Relaxed point defects in MgAl2Se4 (I-4)

Each is one defect in a periodic cell, named by the atoms that it adds and removes. Nearby atoms may have rearranged, and its site needn't be the most stable one. Unless it was free, the lattice is the bulk crystal's, which may come from another functional.

Al in place of one Se atom (Al17Mg8Se31, charge -3), loosely relaxed in r2SCAN+rVV10:
56
Lattice="-11.4603 0 0 0 -11.4603 0 -5.7302 -5.7302 10.7065" pbc="T T T"
Mg -0.034 -5.769 0.012
Al -2.859 -2.85 -0.001
Mg -11.272 -11.199 0.277
Al -8.835 -8.791 0.416
Se -4.176 -9.949 1.292
Se -1.572 -7.267 1.368
Se -7.117 -7.193 1.425
Se -9.983 -4.174 1.422
Se -4.17 -4.244 1.441
Se -7.214 -1.476 1.436
Se -1.521 -1.481 1.391
Al -9.451 -10.523 2.099
Al -11.23 -8.83 2.347
Al -5.59 -8.534 2.608
Al -5.698 -2.862 2.675
Al -11.531 -2.848 2.685
Se -10.296 -6.864 3.789
Se -4.299 -12.823 3.93
Se -6.832 -10.113 3.911
Se -4.278 -7.038 3.949
Se -7.098 -4.349 3.919
Se -12.935 -10.067 3.951
Se -12.923 -4.311 3.975
Se -10.171 -12.9 4.064
Mg -8.96 -8.827 4.589
Al -11.572 -11.381 5.334
Al -5.782 -5.795 5.336
Mg -8.589 -14.372 5.444
Al -5.587 -11.444 5.401
Mg -14.306 -8.589 5.428
Al -11.505 -5.669 5.369
Mg -14.356 -14.3 5.477
Se -7.284 -7.206 6.514
Se -10.083 -10.026 6.645
Se -7.039 -12.787 6.767
Se -12.824 -7.041 6.836
Se -4.462 -4.399 6.786
Se -12.815 -12.778 6.854
Se -4.358 -10.073 6.903
Se -10.139 -4.363 6.872
Al -8.584 -11.375 7.932
Al -8.58 -5.824 7.966
Al -14.356 -5.687 8.087
Al -14.326 -11.459 8.163
Se -7.201 -15.766 9.211
Se -13.055 -15.575 9.248
Se -9.941 -12.922 9.153
Se -12.944 -9.877 9.329
Se -7.23 -9.913 9.254
Se -9.988 -7.265 9.283
Se -15.771 -7.204 9.268
Se -15.648 -12.968 9.391
Mg -11.539 -17.098 10.602
Al -8.544 -14.311 10.566
Mg -11.408 -11.454 10.686
Al -14.381 -8.511 10.705

Al in place of one Se atom (Al17Mg8Se31, charge +2, atomic moments summing to 0.4 μB), relaxed in r2SCAN+rVV10:
56
Lattice="-11.4603 0 0 0 -11.4603 0 -5.7302 -5.7302 10.7065" pbc="T T T"
Al -2.963 -2.865 0.008
Al -8.461 -8.765 0.076
Al -2.82 -8.64 0.094
Mg -11.411 -5.794 0.066
Se -1.546 -1.38 1.265
Se -9.909 -4.165 1.413
Se -4.325 -4.172 1.446
Se -7.321 -1.376 1.405
Se -4.223 -9.969 1.518
Se -1.304 -7.436 1.495
Se -7.286 -7.212 1.479
Al -9.115 -10.519 2.297
Al -11.48 -2.749 2.493
Al -5.714 -8.513 2.674
Al -5.804 -2.796 2.71
Al -11.318 -8.78 2.872
Se -10.104 -12.597 3.784
Se -12.828 -4.259 3.758
Se -4.412 -12.727 3.884
Se -10.021 -7.047 3.926
Se -7.146 -4.357 3.913
Se -12.906 -10.157 4.003
Se -7.202 -9.993 3.982
Se -4.372 -7.059 3.987
Al -11.491 -5.644 5.2
Mg -2.86 -14.266 5.276
Mg -8.613 -14.235 5.279
Al -5.768 -11.511 5.407
Al -11.526 -11.422 5.441
Mg -14.368 -8.6 5.449
Al -5.714 -5.637 5.366
Mg -8.679 -8.479 5.558
Se -12.748 -7.031 6.673
Se -10.243 -4.199 6.656
Se -12.792 -12.889 6.824
Se -7.11 -12.854 6.814
Se -4.352 -4.276 6.769
Se -4.433 -10.158 6.855
Se -10.128 -10.11 6.866
Se -7.096 -6.944 6.898
Al -14.215 -5.637 7.922
Al -8.773 -5.534 7.95
Al -14.354 -11.566 8.096
Al -8.598 -11.48 8.102
Se -12.827 -15.634 9.203
Se -7.281 -15.621 9.199
Se -12.954 -9.967 9.233
Se -15.504 -7.215 9.154
Se -9.992 -7.22 9.193
Se -15.668 -13.127 9.396
Se -9.919 -12.995 9.387
Se -7.24 -9.958 9.369
Mg -6.35 -6.488 9.671
Al -14.298 -8.599 10.647
Mg -11.402 -17.156 10.676
Mg -11.493 -11.472 10.705

Al in place of one Se atom (Al17Mg8Se31, charge +4, atomic moments summing to 0.4 μB), relaxed in r2SCAN+rVV10:
56
Lattice="-11.4603 0 0 0 -11.4603 0 -5.7302 -5.7302 10.7065" pbc="T T T"
Mg -5.726 -5.631 0.009
Al -2.93 -2.879 0.029
Se -7.162 -1.537 1.265
Se -7.347 -7.175 1.398
Se -1.553 -7.141 1.35
Se -9.91 -4.225 1.429
Se -1.597 -1.442 1.442
Se -4.189 -9.959 1.474
Se -4.21 -4.243 1.503
Al -5.725 -8.519 2.545
Al -11.534 -2.899 2.539
Al -5.708 -2.903 2.771
Al -11.877 -8.202 3.063
Al -7.938 -12.195 3.4
Se -4.38 -12.724 3.888
Se -12.887 -10.129 3.863
Se -4.428 -7.061 3.883
Se -10.077 -6.984 3.877
Se -7.175 -4.41 3.889
Se -12.855 -4.348 3.872
Se -10.201 -12.838 3.989
Se -7.146 -9.973 3.985
Mg -2.886 -14.287 5.309
Al -5.769 -5.707 5.337
Al -11.487 -5.639 5.343
Al -5.744 -11.504 5.419
Al -11.514 -11.32 5.442
Mg -2.986 -8.597 5.351
Mg -8.727 -8.469 5.497
Mg -8.543 -2.943 5.48
Se -12.813 -7.11 6.69
Se -4.424 -4.313 6.738
Se -12.833 -12.786 6.76
Se -4.497 -10.031 6.806
Se -7.097 -7.039 6.836
Se -10.217 -4.284 6.824
Se -7.117 -12.796 6.861
Se -10.162 -10.029 6.861
Al -14.371 -11.389 7.947
Al -14.351 -5.721 7.873
Al -8.68 -5.664 8.003
Al -8.638 -11.424 8.097
Se -15.735 -13 9.142
Se -12.924 -15.757 9.187
Se -7.274 -15.575 9.203
Se -12.97 -9.917 9.216
Se -9.983 -7.261 9.243
Se -15.652 -7.242 9.174
Se -10.04 -12.957 9.285
Se -7.249 -9.895 9.292
Al -13.91 -13.96 10.208
Mg -6.184 -6.156 10.165
Mg -11.327 -17.105 10.631
Al -14.411 -8.648 10.592
Al -8.653 -14.302 10.691
Mg -17.148 -11.422 10.651

Al in place of one Se atom (Al17Mg8Se31, charge -2, atomic moments summing to 0.3 μB), loosely relaxed in r2SCAN+rVV10:
56
Lattice="-11.4603 0 0 0 -11.4603 0 -5.7302 -5.7302 10.7065" pbc="T T T"
Mg -11.47 -5.808 0.037
Mg -5.704 -5.717 0.022
Al -8.638 -2.794 -0.001
Mg -11.278 -11.043 0.225
Al -8.66 -8.9 0.192
Se -4.188 -9.972 1.335
Se -1.487 -1.429 1.346
Se -7.169 -7.253 1.406
Se -1.585 -7.286 1.398
Se -9.973 -4.183 1.425
Se -4.177 -4.196 1.429
Se -7.229 -1.458 1.435
Al -9.433 -10.303 2.144
Al -11.466 -8.896 2.525
Al -5.633 -8.565 2.625
Al -11.525 -2.819 2.639
Al -5.704 -2.839 2.678
Se -10.319 -6.997 3.767
Se -4.316 -12.808 3.94
Se -4.307 -7.045 3.927
Se -7.101 -4.359 3.886
Se -12.906 -4.305 3.917
Se -10.162 -12.808 3.964
Se -13.019 -10.137 4.006
Se -6.881 -10.116 3.96
Mg -8.814 -8.684 4.88
Al -5.771 -5.767 5.323
Al -11.514 -5.691 5.299
Mg -14.34 -14.306 5.436
Mg -8.596 -14.323 5.352
Al -5.609 -11.457 5.436
Al -11.557 -11.401 5.36
Mg -2.918 -8.587 5.449
Se -7.227 -7.185 6.572
Se -10.096 -10.046 6.693
Se -7.068 -12.812 6.777
Se -12.816 -7.067 6.786
Se -10.123 -4.366 6.755
Se -4.434 -4.392 6.776
Se -12.801 -12.813 6.852
Se -4.372 -10.1 6.947
Al -8.593 -5.783 7.949
Al -8.597 -11.408 7.978
Al -14.326 -5.709 8.045
Al -14.31 -11.49 8.17
Se -7.24 -15.709 9.189
Se -12.924 -15.62 9.159
Se -9.98 -12.934 9.196
Se -9.973 -7.267 9.237
Se -7.221 -9.953 9.283
Se -12.943 -9.888 9.326
Se -15.742 -7.135 9.328
Se -15.631 -13.029 9.395
Al -8.589 -14.316 10.596
Mg -11.49 -5.69 10.615
Al -8.567 -8.554 10.686

Al in place of one Mg atom (Al33Mg15Se64, charge +1), relaxed in r2SCAN+rVV10:
112
Lattice="0 -11.4603 -10.7065 -11.4603 0 -10.7065 11.4603 0 -10.7065" pbc="T T T"
Al -0.049 -8.628 -29.405
Se -1.399 -10.147 -28.172
Mg -2.888 -8.6 -26.739
Mg 2.872 -8.599 -26.731
Se -4.407 -10.097 -25.305
Se 1.339 -10.087 -25.306
Se -1.342 -7.102 -25.329
Se -7.231 -9.951 -22.866
Se 4.236 -9.927 -22.852
Se -1.47 -4.2 -22.864
Se -1.501 -9.935 -22.844
Se -4.236 -7.24 -22.843
Se 1.498 -7.239 -22.844
Mg 5.72 -11.452 -21.421
Al -2.872 -8.593 -21.414
Al 2.867 -8.589 -21.412
Al 8.609 -8.609 -21.36
Mg -5.731 -5.73 -21.391
Mg -0.009 -5.74 -21.405
Al 2.851 -2.851 -21.36
Se -10.033 -10.043 -20.049
Se -4.222 -9.962 -19.983
Se 1.525 -9.959 -19.983
Se 7.259 -9.989 -19.962
Se -7.296 -7.265 -19.989
Se -1.534 -7.224 -19.974
Se 4.22 -7.224 -19.982
Se -4.166 -4.194 -19.989
Se 1.51 -4.23 -19.961
Se -1.428 -1.416 -20.049
Al -5.748 -8.606 -18.738
Al -0.001 -8.592 -18.749
Al 5.733 -8.597 -18.732
Al -5.714 -2.854 -18.738
Al 5.727 -2.862 -18.732
Al 0.048 -2.832 -18.698
Se -7.097 -10.119 -17.468
Se -1.372 -10.122 -17.521
Se 4.356 -10.119 -17.497
Se -10.095 -7.119 -17.506
Se -4.376 -7.068 -17.518
Se 1.364 -7.054 -17.521
Se 7.1 -7.079 -17.49
Se -7.085 -4.393 -17.519
Se 4.36 -4.381 -17.49
Se -1.367 -4.341 -17.507
Se -4.364 -1.341 -17.468
Se 1.399 -1.312 -17.466
Mg -2.863 -8.587 -16.098
Mg 2.859 -8.573 -16.085
Al -5.731 -5.73 -16.061
Al 0.005 -5.715 -16.076
Al 5.73 -5.73 -16.059
Al 11.454 -5.744 -16.075
Al 5.715 -11.454 -16.044
Mg -2.874 -2.862 -16.024
Mg 2.887 -2.86 -16.032
Al 0 0 -16.026
Al 5.745 -0.006 -16.044
Se 1.312 -10.062 -14.652
Se -1.345 -7.096 -14.654
Se -10.117 -4.363 -14.653
Se -4.343 -10.092 -14.614
Se -7.068 -7.086 -14.606
Se 4.38 -7.1 -14.629
Se -4.394 -4.374 -14.605
Se 1.341 -4.357 -14.622
Se 7.079 -4.359 -14.628
Se -7.119 -1.368 -14.615
Se -1.34 -1.372 -14.6
Se 4.405 -1.363 -14.599
Al 2.833 -11.414 -13.421
Al -8.605 -5.714 -13.382
Al -2.856 -5.745 -13.382
Al 2.862 -5.733 -13.385
Al 8.597 -5.727 -13.385
Al -2.868 0 -13.37
Al 2.868 0.001 -13.369
Se 1.469 -7.26 -12.157
Se 7.23 -1.509 -12.159
Se -1.418 -10.03 -12.071
Se -4.196 -7.294 -12.131
Se -7.265 -4.166 -12.131
Se -1.498 -4.221 -12.138
Se 4.235 -4.22 -12.136
Se -4.236 -1.534 -12.146
Se 1.5 -1.526 -12.138
Se -10.044 -1.429 -12.071
Al 2.85 -8.61 -10.759
Al 8.61 -2.85 -10.759
Mg -5.73 -5.73 -10.726
Mg 0.007 -5.721 -10.698
Al -2.868 -2.871 -10.706
Al 2.871 -2.867 -10.707
Mg -5.72 -0.009 -10.715
Mg -0.001 0 -10.706
Se -1.511 -7.23 -9.253
Se -4.221 -4.235 -9.277
Se 1.532 -4.236 -9.268
Se -7.26 -1.47 -9.256
Se -1.527 -1.5 -9.276
Se 4.22 -1.497 -9.276
Al -0.001 -2.868 -8.042
Se -1.364 -4.406 -6.814
Se -4.357 -1.341 -6.79
Se 1.372 -1.338 -6.814
Mg -2.861 -2.887 -5.378
Mg 2.862 -2.873 -5.391
Al -0.001 0 -5.387
Se -1.314 -1.398 -3.945
Al -2.834 -0.046 -2.714
Al -0.001 0.001 -0.001

One Mg vacancy (Al32Mg15Se64, charge -2), relaxed in r2SCAN+rVV10:
111
Lattice="0 -11.4603 -10.7065 -11.4603 0 -10.7065 11.4603 0 -10.7065" pbc="T T T"
Se -1.349 -10.101 -28.209
Se -4.378 -10.088 -25.343
Se 1.347 -10.09 -25.342
Se -1.353 -7.095 -25.333
Al 2.867 -11.456 -24.099
Al -2.863 -5.724 -24.074
Al 8.648 -11.411 -23.991
Se -7.246 -9.923 -22.838
Se -1.501 -9.942 -22.849
Se 4.236 -9.947 -22.843
Se -4.237 -7.252 -22.841
Se 1.492 -7.253 -22.846
Se -1.519 -4.212 -22.828
Mg -5.767 -11.447 -21.418
Al -2.866 -8.593 -21.408
Al 2.866 -8.594 -21.418
Mg -5.731 -5.73 -21.391
Mg 0.011 -5.694 -21.409
Al -8.641 -8.649 -21.339
Al -2.82 -2.811 -21.339
Se -9.997 -10.029 -20.057
Se -1.467 -1.431 -20.055
Se -4.209 -9.966 -19.98
Se 1.516 -9.959 -19.977
Se 7.25 -9.944 -20
Se -7.241 -7.223 -19.966
Se -1.515 -7.223 -19.982
Se 4.208 -7.223 -19.986
Se -4.22 -4.235 -19.967
Se 1.532 -4.212 -19.99
Al 5.737 -8.599 -18.754
Al -0.052 -2.813 -18.832
Al -5.73 -8.592 -18.733
Al -0.005 -8.592 -18.725
Al -5.731 -2.868 -18.734
Se -7.094 -10.127 -17.506
Se -1.37 -10.112 -17.484
Se 4.366 -10.108 -17.496
Se -10.115 -7.076 -17.507
Se -4.356 -7.091 -17.47
Se 1.372 -7.082 -17.484
Se 7.095 -7.072 -17.498
Se -7.104 -4.368 -17.469
Se -1.346 -4.383 -17.508
Se 4.365 -4.387 -17.498
Se 1.349 -1.358 -17.502
Se -4.368 -1.332 -17.505
Al -5.721 -11.454 -16.056
Mg -8.612 -8.595 -16.104
Mg 8.616 -8.599 -16.081
Al -11.455 -5.738 -16.062
Al -5.73 -5.73 -16.058
Al -0.006 -5.721 -16.063
Al 5.73 -5.73 -16.061
Mg -2.849 -2.864 -16.104
Mg 2.844 -2.861 -16.081
Al -0.001 0 -16.085
Mg -2.863 -8.612 -16.011
Mg 2.861 -8.616 -16.04
Mg -8.598 -2.847 -16.011
Se -4.382 -10.117 -14.61
Se 1.357 -10.108 -14.618
Se -7.092 -7.102 -14.646
Se -1.331 -7.094 -14.612
Se 4.386 -7.094 -14.625
Se -10.13 -4.364 -14.611
Se -4.369 -4.357 -14.646
Se 1.351 -4.364 -14.626
Se 7.071 -4.365 -14.623
Se -1.349 -1.369 -14.635
Se 4.376 -1.371 -14.637
Se -7.081 -1.341 -14.609
Al -8.594 -5.728 -13.382
Al -2.867 -5.731 -13.382
Al 2.862 -5.735 -13.367
Al -2.868 -0.003 -13.393
Al -8.649 -0.047 -13.283
Se -4.234 -7.243 -12.151
Se -7.228 -4.215 -12.151
Se -1.425 -10.002 -12.062
Se 1.518 -7.248 -12.121
Se -1.493 -4.207 -12.139
Se 4.236 -4.208 -12.134
Se -10.036 -1.457 -12.062
Se -4.237 -1.512 -12.137
Se 1.5 -1.517 -12.142
Se 7.246 -1.535 -12.131
Al -2.807 -8.645 -10.781
Al -8.654 -2.814 -10.78
Mg -0.012 -5.766 -10.701
Mg -5.731 -5.73 -10.731
Al -2.867 -2.865 -10.711
Al 2.865 -2.866 -10.701
Mg -0.001 0 -10.706
Mg 5.765 -0.013 -10.711
Se -1.534 -7.247 -9.284
Se -4.21 -4.236 -9.28
Se 1.513 -4.235 -9.276
Se -7.251 -1.515 -9.291
Se -1.518 -1.5 -9.27
Se 4.207 -1.493 -9.273
Al 0.052 -8.645 -8.126
Al -5.738 -2.86 -8.047
Al 0.004 -2.867 -8.018
Se -1.372 -4.378 -6.778
Se -4.366 -1.352 -6.789
Se 1.37 -1.347 -6.778
Mg -2.862 -2.844 -5.333
Al 0 0.001 -5.328
Al 5.72 -0.005 -5.349
Se -1.359 -1.35 -3.913

Mg in place of one Al atom (Al31Mg17Se64, charge -1), relaxed in r2SCAN+rVV10:
112
Lattice="0 -11.4603 -10.7065 -11.4603 0 -10.7065 11.4603 0 -10.7065" pbc="T T T"
Se -1.45 -10.064 -28.295
Al -5.726 -11.459 -26.766
Mg -2.854 -8.623 -26.789
Al 0.002 -5.734 -26.764
Mg 2.838 -8.607 -26.746
Se -4.399 -10.1 -25.325
Se -1.348 -7.102 -25.335
Se 1.394 -10.005 -25.238
Al 2.89 -11.395 -24.104
Se -1.535 -9.961 -22.863
Se -4.232 -7.249 -22.85
Se -1.502 -4.219 -22.856
Se -7.238 -9.934 -22.839
Se 4.283 -9.931 -22.809
Se 1.515 -7.245 -22.841
Mg -5.745 -11.456 -21.398
Al -2.87 -8.613 -21.422
Al 2.882 -8.595 -21.412
Mg -0.005 -5.744 -21.429
Al -2.849 -2.87 -21.404
Al 2.865 -2.881 -21.412
Mg 0 -0.001 -21.364
Se -4.218 -9.962 -19.972
Se 1.513 -9.969 -19.997
Se 7.247 -9.951 -19.987
Se -9.959 -9.927 -19.966
Se -7.251 -7.223 -19.978
Se -1.529 -7.235 -19.988
Se 4.201 -7.213 -19.964
Se 1.531 -4.286 -20.017
Se -4.212 -4.237 -19.98
Se -1.505 -1.532 -19.965
Al -5.734 -8.592 -18.729
Al 0.002 -8.597 -18.749
Al 5.73 -8.59 -18.741
Al 11.397 -8.57 -18.727
Al -5.726 -2.867 -18.729
Al 0.063 -2.89 -18.729
Se 1.449 -1.397 -17.589
Se -7.097 -10.11 -17.494
Se -1.364 -10.116 -17.498
Se 4.363 -10.119 -17.503
Se -10.102 -7.063 -17.501
Se -4.364 -7.068 -17.493
Se 1.364 -7.086 -17.49
Se 7.094 -7.077 -17.489
Se -7.095 -4.393 -17.494
Se -1.357 -4.398 -17.503
Se 4.367 -4.383 -17.49
Se -4.362 -1.35 -17.493
Mg -2.862 -8.589 -16.061
Mg 2.873 -8.599 -16.06
Al -0.002 -5.726 -16.058
Al 5.73 -5.729 -16.069
Mg -8.598 -2.874 -16.061
Mg 8.588 -2.862 -16.06
Mg 2.853 -2.839 -16.083
Mg -0.001 0 -16.058
Al 5.726 -0.001 -16.06
Al -5.73 -5.73 -16.049
Mg -2.84 -2.857 -16.039
Se -4.377 -10.091 -14.629
Se 1.341 -10.09 -14.623
Se -7.077 -7.097 -14.632
Se -1.341 -7.102 -14.619
Se 4.393 -7.1 -14.628
Se -10.121 -4.358 -14.618
Se -4.386 -4.363 -14.629
Se 1.346 -4.357 -14.627
Se 7.065 -4.36 -14.626
Se -7.086 -1.368 -14.63
Se 4.397 -1.36 -14.62
Se -1.398 -1.455 -14.533
Al -2.862 -11.458 -13.377
Al -8.59 -5.728 -13.384
Al -2.87 -5.731 -13.384
Al 2.868 -5.725 -13.398
Al 8.593 -5.734 -13.397
Al -2.891 -0.065 -13.396
Al -8.598 0 -13.377
Se -4.244 -7.256 -12.155
Se 1.503 -7.241 -12.151
Se -7.216 -4.204 -12.153
Se 1.536 -1.501 -12.158
Se -1.496 -9.949 -12.123
Se -1.515 -4.215 -12.132
Se 4.233 -4.211 -12.142
Se -9.964 -1.512 -12.125
Se -4.284 -1.531 -12.103
Se 7.239 -1.526 -12.134
Mg 0 -0.001 -10.756
Al -2.866 -8.579 -10.705
Al 2.849 -8.589 -10.697
Mg -5.73 -5.731 -10.706
Mg 0.005 -5.718 -10.722
Mg 5.73 -5.731 -10.709
Al -2.882 -2.865 -10.704
Al 2.87 -2.848 -10.715
Mg 5.744 -0.006 -10.691
Se -1.533 -7.174 -9.309
Se -4.204 -4.247 -9.259
Se 1.527 -4.225 -9.283
Se -7.25 -1.509 -9.278
Se -1.514 -1.492 -9.288
Se 4.216 -1.498 -9.264
Al -5.73 -2.869 -8.034
Al -0.001 -2.862 -8.042
Se -1.363 -4.374 -6.785
Se -4.362 -1.341 -6.795
Se 1.365 -1.344 -6.789
Al 0 0.001 -5.352
Se -1.343 -1.369 -3.918
